Relaxed structures from a DFT study of RuCp2 adsorbed on Ru(0001) precovered with 10.1 O per nm²

They can include metastable forms and reference structures, such as a clean host or a free molecule. Learned potentials proposed many of the starting structures, and made any amorphous part.

A slab (C10H10O16Ru101, net moment 0.4 μB), relaxed in rev-vdW-DF2 with the first 50 atoms held:
137
Lattice="13.5531 0 0 -6.7765 11.7373 0 0 0 27.5" pbc="T T F"
Ru 0 1.565 6
Ru 2.711 1.565 6
Ru 5.421 1.565 6
Ru 8.132 1.565 6
Ru 10.842 1.565 6
Ru -1.355 3.912 6
Ru 1.355 3.912 6
Ru 4.066 3.912 6
Ru 6.777 3.912 6
Ru 9.487 3.912 6
Ru -2.711 6.26 6
Ru 0 6.26 6
Ru 2.711 6.26 6
Ru 5.421 6.26 6
Ru 8.132 6.26 6
Ru -4.066 8.607 6
Ru -1.355 8.607 6
Ru 1.355 8.607 6
Ru 4.066 8.607 6
Ru 6.776 8.607 6
Ru -5.421 10.955 6
Ru -2.711 10.955 6
Ru 0 10.955 6
Ru 2.711 10.955 6
Ru 5.421 10.955 6
Ru 1.355 0.782 8.138
Ru 4.066 0.782 8.138
Ru 6.777 0.782 8.138
Ru 9.487 0.782 8.138
Ru 12.198 0.782 8.138
Ru 0 3.13 8.138
Ru 2.711 3.13 8.138
Ru 5.421 3.13 8.138
Ru 8.132 3.13 8.138
Ru 10.843 3.13 8.138
Ru -1.355 5.477 8.138
Ru 1.355 5.477 8.138
Ru 4.066 5.477 8.138
Ru 6.777 5.477 8.138
Ru 9.487 5.477 8.138
Ru -2.711 7.825 8.138
Ru 0 7.825 8.138
Ru 2.711 7.825 8.138
Ru 5.421 7.825 8.138
Ru 8.132 7.825 8.138
Ru -4.066 10.172 8.138
Ru -1.355 10.172 8.138
Ru 1.355 10.172 8.138
Ru 4.066 10.172 8.138
Ru 6.777 10.172 8.138
Ru 5.426 1.552 10.245
Ru 9.485 3.929 10.24
Ru 8.133 6.259 10.247
Ru -4.059 8.607 10.25
Ru -1.341 8.606 10.245
Ru -5.428 10.948 10.248
Ru 0.013 1.56 10.299
Ru 2.719 1.575 10.257
Ru 8.133 1.577 10.261
Ru 10.834 1.567 10.296
Ru -1.359 3.906 10.27
Ru 1.376 3.925 10.25
Ru 4.055 3.908 10.312
Ru 6.789 3.91 10.312
Ru 5.425 6.249 10.256
Ru -2.719 6.27 10.313
Ru 0.012 6.255 10.267
Ru 2.702 6.254 10.271
Ru 1.356 8.588 10.311
Ru 4.068 8.615 10.271
Ru 6.783 8.611 10.344
Ru 2.728 10.945 10.259
Ru 5.412 10.927 10.25
Ru -2.712 10.958 10.31
Ru -0.001 10.967 10.283
Ru 1.382 0.758 12.406
Ru 4.101 0.757 12.439
Ru 6.733 0.768 12.434
Ru 9.46 0.763 12.409
Ru 12.191 0.89 12.444
Ru -0.084 3.074 12.443
Ru 2.686 3.142 12.421
Ru 10.941 3.116 12.447
Ru 5.425 3.178 12.394
Ru 8.163 3.154 12.42
Ru 6.746 5.44 12.424
Ru -1.39 5.51 12.372
Ru 9.542 5.458 12.422
Ru -2.716 7.842 12.43
Ru 2.687 7.816 12.448
Ru 8.138 7.829 12.421
Ru 0.019 7.874 12.437
Ru -4.078 10.176 12.42
Ru -1.329 10.229 12.381
Ru 1.333 10.161 12.364
Ru 6.776 10.181 12.438
Ru 4.094 5.418 12.469
Ru 1.343 5.469 12.483
Ru 5.455 7.825 12.453
Ru 4.066 10.18 12.475
O 2.732 1.563 13.648
O 8.116 1.57 13.639
O 8.141 6.231 13.631
O -0.11 6.273 13.646
O -1.323 8.726 13.648
O 5.421 1.65 13.666
O 1.293 3.85 13.661
O 9.569 3.899 13.671
O 2.726 6.242 13.686
O 5.452 6.222 13.702
O -4.056 8.608 13.682
O 4.072 8.593 13.669
O 2.614 10.929 13.661
O -5.421 10.954 13.692
O 5.442 11.034 13.654
O 12.192 2.351 13.841
H 0.11 0.622 15.549
H 7.847 8.85 15.519
H 5.209 8.194 15.67
H 4.266 11.716 15.817
C 7.275 8.68 16.428
C 13.131 0.483 16.486
C 5.887 8.333 16.509
C 11.747 0.142 16.629
Ru 6.2 10.274 17.499
C 0.148 0.587 17.795
C 7.785 8.779 17.764
C 5.539 8.218 17.894
C 11.461 0.034 18.028
H 1.182 0.833 18.021
H -4.746 9.027 18.036
H 4.556 7.967 18.283
H 3.72 11.524 18.463
C 6.712 8.493 18.671
C 12.669 0.309 18.751
H 12.781 0.309 19.832
H 6.777 8.486 19.756

A slab (C10H10O16Ru101, net moment 0.3 μB), relaxed in rev-vdW-DF2 with the first 50 atoms held:
137
Lattice="13.5531 0 0 -6.7765 11.7373 0 0 0 27.5" pbc="T T F"
Ru 0 1.565 6
Ru 2.711 1.565 6
Ru 5.421 1.565 6
Ru 8.132 1.565 6
Ru 10.842 1.565 6
Ru -1.355 3.912 6
Ru 1.355 3.912 6
Ru 4.066 3.912 6
Ru 6.777 3.912 6
Ru 9.487 3.912 6
Ru -2.711 6.26 6
Ru 0 6.26 6
Ru 2.711 6.26 6
Ru 5.421 6.26 6
Ru 8.132 6.26 6
Ru -4.066 8.607 6
Ru -1.355 8.607 6
Ru 1.355 8.607 6
Ru 4.066 8.607 6
Ru 6.776 8.607 6
Ru -5.421 10.955 6
Ru -2.711 10.955 6
Ru 0 10.955 6
Ru 2.711 10.955 6
Ru 5.421 10.955 6
Ru 1.355 0.782 8.138
Ru 4.066 0.782 8.138
Ru 6.777 0.782 8.138
Ru 9.487 0.782 8.138
Ru 12.198 0.782 8.138
Ru 0 3.13 8.138
Ru 2.711 3.13 8.138
Ru 5.421 3.13 8.138
Ru 8.132 3.13 8.138
Ru 10.843 3.13 8.138
Ru -1.355 5.477 8.138
Ru 1.355 5.477 8.138
Ru 4.066 5.477 8.138
Ru 6.777 5.477 8.138
Ru 9.487 5.477 8.138
Ru -2.711 7.825 8.138
Ru 0 7.825 8.138
Ru 2.711 7.825 8.138
Ru 5.421 7.825 8.138
Ru 8.132 7.825 8.138
Ru -4.066 10.172 8.138
Ru -1.355 10.172 8.138
Ru 1.355 10.172 8.138
Ru 4.066 10.172 8.138
Ru 6.777 10.172 8.138
Ru 5.425 1.553 10.243
Ru 1.377 3.925 10.25
Ru 9.485 3.929 10.239
Ru 8.133 6.26 10.248
Ru -1.34 8.607 10.245
Ru -5.428 10.949 10.249
Ru 0.013 1.559 10.301
Ru 2.717 1.575 10.257
Ru 8.134 1.577 10.26
Ru 10.836 1.566 10.297
Ru -1.359 3.905 10.27
Ru 4.055 3.909 10.312
Ru 6.789 3.91 10.311
Ru 5.425 6.25 10.258
Ru -2.719 6.268 10.31
Ru 0.013 6.254 10.266
Ru 2.702 6.254 10.271
Ru -4.061 8.607 10.25
Ru 1.358 8.59 10.311
Ru 4.069 8.615 10.274
Ru 6.783 8.611 10.347
Ru 2.728 10.944 10.261
Ru 5.413 10.928 10.251
Ru -2.712 10.957 10.309
Ru -0.001 10.966 10.284
Ru 1.384 0.758 12.41
Ru 4.104 0.758 12.436
Ru 6.734 0.773 12.425
Ru 9.46 0.765 12.408
Ru -0.083 3.074 12.443
Ru 2.687 3.141 12.421
Ru 10.941 3.115 12.447
Ru 5.425 3.178 12.392
Ru 8.163 3.154 12.418
Ru 6.746 5.439 12.424
Ru -1.389 5.509 12.37
Ru 9.543 5.456 12.421
Ru -2.726 7.836 12.419
Ru 2.69 7.819 12.45
Ru 8.138 7.83 12.426
Ru 0.027 7.862 12.427
Ru -4.077 10.174 12.421
Ru -1.331 10.236 12.383
Ru 1.329 10.159 12.367
Ru 6.775 10.184 12.443
Ru 12.192 0.89 12.452
Ru 4.093 5.418 12.47
Ru 1.342 5.469 12.484
Ru 5.454 7.826 12.462
Ru 4.071 10.18 12.479
O 2.738 1.562 13.648
O 8.117 1.571 13.641
O 8.142 6.228 13.63
O -1.328 8.709 13.614
O 5.424 1.65 13.668
O 1.295 3.85 13.661
O 9.568 3.899 13.672
O 2.725 6.242 13.686
O 5.452 6.218 13.701
O -0.11 6.271 13.653
O -4.052 8.606 13.684
O 4.072 8.595 13.674
O 2.615 10.93 13.655
O -5.417 10.954 13.689
O 5.442 11.038 13.663
O 12.192 2.355 13.84
H 7.526 0.076 15.5
C 0.125 10.971 15.788
H 4.843 0.141 15.88
H 1.605 9.283 15.967
C 0.578 9.634 16.045
C -1.295 11.006 15.998
C -0.56 8.847 16.419
C -1.716 9.694 16.392
H -2.738 9.388 16.602
H -0.55 7.786 16.656
Ru -0.297 10.466 17.876
H 8.271 0.786 18.955
C 7.56 0.027 19.271
H 5.607 1.144 19.295
C 6.151 0.216 19.45
H 2.072 9.937 19.526
C 1.089 10.397 19.572
C -0.132 9.741 19.938
C -1.192 10.703 19.862
H -2.241 10.517 20.078
H -0.236 8.697 20.221

A slab (C10H10O16Ru101, net moment 0.4 μB), relaxed in rev-vdW-DF2 with the first 50 atoms held:
137
Lattice="13.5531 0 0 -6.7765 11.7373 0 0 0 27.5" pbc="T T F"
Ru 0 1.565 6
Ru 2.711 1.565 6
Ru 5.421 1.565 6
Ru 8.132 1.565 6
Ru 10.842 1.565 6
Ru -1.355 3.912 6
Ru 1.355 3.912 6
Ru 4.066 3.912 6
Ru 6.777 3.912 6
Ru 9.487 3.912 6
Ru -2.711 6.26 6
Ru 0 6.26 6
Ru 2.711 6.26 6
Ru 5.421 6.26 6
Ru 8.132 6.26 6
Ru -4.066 8.607 6
Ru -1.355 8.607 6
Ru 1.355 8.607 6
Ru 4.066 8.607 6
Ru 6.776 8.607 6
Ru -5.421 10.955 6
Ru -2.711 10.955 6
Ru 0 10.955 6
Ru 2.711 10.955 6
Ru 5.421 10.955 6
Ru 1.355 0.782 8.138
Ru 4.066 0.782 8.138
Ru 6.777 0.782 8.138
Ru 9.487 0.782 8.138
Ru 12.198 0.782 8.138
Ru 0 3.13 8.138
Ru 2.711 3.13 8.138
Ru 5.421 3.13 8.138
Ru 8.132 3.13 8.138
Ru 10.843 3.13 8.138
Ru -1.355 5.477 8.138
Ru 1.355 5.477 8.138
Ru 4.066 5.477 8.138
Ru 6.777 5.477 8.138
Ru 9.487 5.477 8.138
Ru -2.711 7.825 8.138
Ru 0 7.825 8.138
Ru 2.711 7.825 8.138
Ru 5.421 7.825 8.138
Ru 8.132 7.825 8.138
Ru -4.066 10.172 8.138
Ru -1.355 10.172 8.138
Ru 1.355 10.172 8.138
Ru 4.066 10.172 8.138
Ru 6.777 10.172 8.138
Ru 5.426 1.553 10.244
Ru 1.376 3.925 10.25
Ru 9.485 3.929 10.239
Ru 8.133 6.259 10.248
Ru -4.059 8.606 10.25
Ru -1.34 8.606 10.245
Ru -5.429 10.949 10.246
Ru 0.012 1.56 10.3
Ru 2.718 1.575 10.255
Ru 8.133 1.577 10.261
Ru 10.835 1.566 10.297
Ru -1.36 3.905 10.27
Ru 4.056 3.909 10.311
Ru 6.789 3.91 10.311
Ru 5.424 6.25 10.257
Ru -2.718 6.27 10.312
Ru 0.012 6.255 10.267
Ru 2.702 6.254 10.272
Ru 1.357 8.588 10.312
Ru 4.068 8.616 10.274
Ru 6.782 8.611 10.346
Ru 2.729 10.945 10.261
Ru 5.412 10.927 10.252
Ru -2.711 10.957 10.307
Ru -0.001 10.967 10.283
Ru 1.382 0.759 12.403
Ru 4.103 0.758 12.433
Ru 6.731 0.768 12.435
Ru 9.459 0.764 12.41
Ru 12.191 0.89 12.45
Ru -0.084 3.074 12.442
Ru 2.687 3.143 12.417
Ru 10.941 3.116 12.448
Ru 5.425 3.176 12.392
Ru 8.162 3.153 12.419
Ru 6.746 5.439 12.423
Ru -1.39 5.51 12.371
Ru 9.542 5.457 12.421
Ru -2.715 7.842 12.429
Ru 8.137 7.828 12.422
Ru 0.019 7.874 12.438
Ru -4.078 10.175 12.412
Ru -1.33 10.229 12.381
Ru 1.329 10.159 12.364
Ru 6.773 10.182 12.439
Ru 4.094 5.417 12.469
Ru 1.343 5.47 12.482
Ru 2.69 7.817 12.45
Ru 5.456 7.825 12.461
Ru 4.068 10.18 12.48
O 2.734 1.562 13.645
O 8.114 1.569 13.639
O 8.142 6.228 13.63
O -0.109 6.273 13.646
O 5.419 1.649 13.673
O 1.295 3.85 13.663
O 9.568 3.899 13.671
O 2.726 6.241 13.685
O 5.453 6.218 13.702
O -4.056 8.607 13.679
O 4.074 8.593 13.671
O -1.324 8.728 13.65
O 2.608 10.928 13.654
O -5.418 10.953 13.685
O 5.442 11.038 13.665
O -1.358 2.354 13.841
H 13.403 0.25 15.56
H 4.37 0.457 15.617
H -3.874 9.903 15.605
H 1.331 2.524 15.693
C 0.182 0.749 16.467
C 0.965 1.946 16.539
C -3.528 10.441 16.484
C -2.752 11.645 16.491
Ru 2.093 0.299 17.472
C -0.078 0.307 17.804
C -3.781 10.069 17.844
C 4.253 0.281 17.856
C 1.189 2.246 17.922
H 6.129 11.162 18.083
H 4.811 1.151 18.194
H -4.345 9.2 18.171
H 1.75 3.095 18.306
C 0.545 1.233 18.707
C -3.16 11.044 18.694
H 0.529 1.177 19.792
H -3.17 11.043 19.781

A slab (C10H10O16Ru101, net moment 0.4 μB), relaxed in rev-vdW-DF2 with the first 50 atoms held:
137
Lattice="13.5531 0 0 -6.7765 11.7373 0 0 0 27.5" pbc="T T F"
Ru 0 1.565 6
Ru 2.711 1.565 6
Ru 5.421 1.565 6
Ru 8.132 1.565 6
Ru 10.842 1.565 6
Ru -1.355 3.912 6
Ru 1.355 3.912 6
Ru 4.066 3.912 6
Ru 6.777 3.912 6
Ru 9.487 3.912 6
Ru -2.711 6.26 6
Ru 0 6.26 6
Ru 2.711 6.26 6
Ru 5.421 6.26 6
Ru 8.132 6.26 6
Ru -4.066 8.607 6
Ru -1.355 8.607 6
Ru 1.355 8.607 6
Ru 4.066 8.607 6
Ru 6.776 8.607 6
Ru -5.421 10.955 6
Ru -2.711 10.955 6
Ru 0 10.955 6
Ru 2.711 10.955 6
Ru 5.421 10.955 6
Ru 1.355 0.782 8.138
Ru 4.066 0.782 8.138
Ru 6.777 0.782 8.138
Ru 9.487 0.782 8.138
Ru 12.198 0.782 8.138
Ru 0 3.13 8.138
Ru 2.711 3.13 8.138
Ru 5.421 3.13 8.138
Ru 8.132 3.13 8.138
Ru 10.843 3.13 8.138
Ru -1.355 5.477 8.138
Ru 1.355 5.477 8.138
Ru 4.066 5.477 8.138
Ru 6.777 5.477 8.138
Ru 9.487 5.477 8.138
Ru -2.711 7.825 8.138
Ru 0 7.825 8.138
Ru 2.711 7.825 8.138
Ru 5.421 7.825 8.138
Ru 8.132 7.825 8.138
Ru -4.066 10.172 8.138
Ru -1.355 10.172 8.138
Ru 1.355 10.172 8.138
Ru 4.066 10.172 8.138
Ru 6.777 10.172 8.138
Ru 5.426 1.552 10.244
Ru 1.376 3.925 10.249
Ru 9.485 3.929 10.24
Ru 8.133 6.26 10.248
Ru -1.34 8.606 10.245
Ru -5.429 10.948 10.248
Ru 0.012 1.559 10.299
Ru 2.718 1.575 10.256
Ru 8.134 1.577 10.261
Ru 10.835 1.566 10.298
Ru -1.36 3.906 10.269
Ru 4.056 3.909 10.31
Ru 6.79 3.91 10.31
Ru 5.425 6.25 10.257
Ru -2.719 6.27 10.312
Ru 0.012 6.255 10.266
Ru 2.702 6.254 10.271
Ru -4.059 8.607 10.25
Ru 1.357 8.588 10.311
Ru 4.069 8.615 10.274
Ru 6.783 8.611 10.347
Ru 2.729 10.945 10.261
Ru 5.413 10.928 10.252
Ru -2.712 10.957 10.309
Ru -0.001 10.967 10.282
Ru 1.383 0.759 12.404
Ru 4.104 0.757 12.437
Ru 6.733 0.768 12.433
Ru 9.459 0.765 12.41
Ru -0.084 3.075 12.438
Ru 2.687 3.142 12.418
Ru 10.941 3.117 12.446
Ru 5.426 3.175 12.388
Ru 8.162 3.153 12.419
Ru 6.745 5.438 12.424
Ru -1.389 5.51 12.37
Ru 9.541 5.457 12.421
Ru -2.715 7.842 12.43
Ru 2.689 7.818 12.449
Ru 8.138 7.829 12.425
Ru 0.02 7.872 12.437
Ru -4.077 10.175 12.417
Ru -1.329 10.229 12.381
Ru 1.329 10.159 12.364
Ru 6.773 10.183 12.442
Ru 12.191 0.889 12.451
Ru 4.094 5.417 12.467
Ru 1.342 5.47 12.479
Ru 5.456 7.823 12.462
Ru 4.07 10.181 12.48
O 2.734 1.564 13.647
O 8.114 1.57 13.64
O 8.141 6.227 13.63
O -0.109 6.271 13.648
O -1.321 8.727 13.648
O 5.423 1.648 13.671
O 1.292 3.851 13.661
O 9.569 3.899 13.671
O 2.724 6.24 13.687
O 5.45 6.215 13.704
O -4.053 8.608 13.679
O 4.073 8.592 13.67
O 2.608 10.927 13.653
O -5.418 10.954 13.686
O 5.442 11.04 13.663
O -1.359 2.357 13.842
H 0.384 1.924 15.491
H 4.704 2.699 15.6
H 2.825 4.667 15.592
H -4.524 11.736 15.875
C 0.752 1.569 16.45
C 4.28 3.189 16.474
C 3.287 4.222 16.469
C 1.741 0.554 16.657
Ru 2.478 2.45 17.494
C 0.332 2.047 17.732
C 4.6 2.889 17.838
C 2.993 4.559 17.829
H -0.41 2.821 17.909
C 1.933 0.404 18.069
H 5.321 2.147 18.173
H 2.278 5.309 18.158
H -4.158 11.448 18.549
C 1.062 1.328 18.735
C 3.804 3.735 18.677
H 0.971 1.459 19.81
H 3.815 3.75 19.764

A slab (C10H10O16Ru101, net moment 0.4 μB), relaxed in rev-vdW-DF2 with the first 50 atoms held:
137
Lattice="13.5531 0 0 -6.7765 11.7373 0 0 0 27.5" pbc="T T F"
Ru 0 1.565 6
Ru 2.711 1.565 6
Ru 5.421 1.565 6
Ru 8.132 1.565 6
Ru 10.842 1.565 6
Ru -1.355 3.912 6
Ru 1.355 3.912 6
Ru 4.066 3.912 6
Ru 6.777 3.912 6
Ru 9.487 3.912 6
Ru -2.711 6.26 6
Ru 0 6.26 6
Ru 2.711 6.26 6
Ru 5.421 6.26 6
Ru 8.132 6.26 6
Ru -4.066 8.607 6
Ru -1.355 8.607 6
Ru 1.355 8.607 6
Ru 4.066 8.607 6
Ru 6.776 8.607 6
Ru -5.421 10.955 6
Ru -2.711 10.955 6
Ru 0 10.955 6
Ru 2.711 10.955 6
Ru 5.421 10.955 6
Ru 1.355 0.782 8.138
Ru 4.066 0.782 8.138
Ru 6.777 0.782 8.138
Ru 9.487 0.782 8.138
Ru 12.198 0.782 8.138
Ru 0 3.13 8.138
Ru 2.711 3.13 8.138
Ru 5.421 3.13 8.138
Ru 8.132 3.13 8.138
Ru 10.843 3.13 8.138
Ru -1.355 5.477 8.138
Ru 1.355 5.477 8.138
Ru 4.066 5.477 8.138
Ru 6.777 5.477 8.138
Ru 9.487 5.477 8.138
Ru -2.711 7.825 8.138
Ru 0 7.825 8.138
Ru 2.711 7.825 8.138
Ru 5.421 7.825 8.138
Ru 8.132 7.825 8.138
Ru -4.066 10.172 8.138
Ru -1.355 10.172 8.138
Ru 1.355 10.172 8.138
Ru 4.066 10.172 8.138
Ru 6.777 10.172 8.138
Ru 5.426 1.552 10.245
Ru 1.376 3.925 10.25
Ru 9.484 3.929 10.239
Ru 8.133 6.26 10.248
Ru -1.34 8.606 10.245
Ru -5.428 10.948 10.248
Ru 0.013 1.56 10.299
Ru 2.719 1.575 10.256
Ru 8.133 1.577 10.261
Ru 10.835 1.565 10.295
Ru -1.359 3.905 10.267
Ru 4.056 3.909 10.311
Ru 6.788 3.91 10.311
Ru -2.72 6.271 10.311
Ru 0.013 6.255 10.265
Ru 2.702 6.254 10.271
Ru 5.425 6.25 10.257
Ru -4.059 8.607 10.251
Ru 1.357 8.588 10.312
Ru 4.068 8.615 10.274
Ru 6.783 8.612 10.347
Ru 2.729 10.945 10.26
Ru 5.413 10.927 10.252
Ru -2.712 10.957 10.31
Ru -0.001 10.967 10.283
Ru 1.383 0.758 12.403
Ru 4.104 0.757 12.438
Ru 6.735 0.769 12.435
Ru 9.46 0.765 12.409
Ru 12.191 0.889 12.447
Ru -0.084 3.075 12.44
Ru 2.686 3.145 12.418
Ru 10.941 3.115 12.44
Ru 5.425 3.178 12.393
Ru 8.161 3.153 12.417
Ru 6.746 5.439 12.423
Ru -1.387 5.512 12.365
Ru 9.542 5.458 12.42
Ru -2.715 7.842 12.43
Ru 8.138 7.829 12.425
Ru 0.02 7.871 12.438
Ru -4.078 10.177 12.421
Ru -1.329 10.23 12.382
Ru 1.33 10.16 12.364
Ru 6.774 10.184 12.443
Ru 4.094 5.418 12.469
Ru 1.341 5.471 12.484
Ru 2.69 7.817 12.451
Ru 5.456 7.826 12.461
Ru 4.068 10.18 12.479
O 2.735 1.566 13.644
O 8.117 1.572 13.642
O 8.144 6.227 13.63
O -1.321 8.727 13.648
O 5.422 1.651 13.666
O 1.292 3.85 13.665
O 9.569 3.897 13.669
O 2.725 6.24 13.686
O 5.453 6.218 13.701
O -0.109 6.272 13.654
O -4.054 8.607 13.678
O 4.073 8.594 13.672
O 2.609 10.929 13.655
O -5.421 10.958 13.689
O 5.44 11.04 13.665
O 12.191 2.353 13.839
H -1.227 4.679 15.4
H 1.22 1.98 15.483
H 12.745 0.212 15.846
H 10.292 2.946 15.871
C 0.824 1.644 16.438
C -1.605 4.381 16.375
C -0.247 0.713 16.632
C 10.878 3.462 16.627
Ru -0.819 2.658 17.491
C -1.099 4.831 17.637
C 1.282 2.071 17.726
H -0.284 5.537 17.778
H 2.085 2.779 17.912
C 13.1 0.565 18.043
C 10.723 3.343 18.046
H 5.581 11.665 18.514
H 9.993 2.72 18.556
C 0.493 1.405 18.72
C -1.855 4.189 18.671
H -1.716 4.322 19.741
H 0.593 1.516 19.797
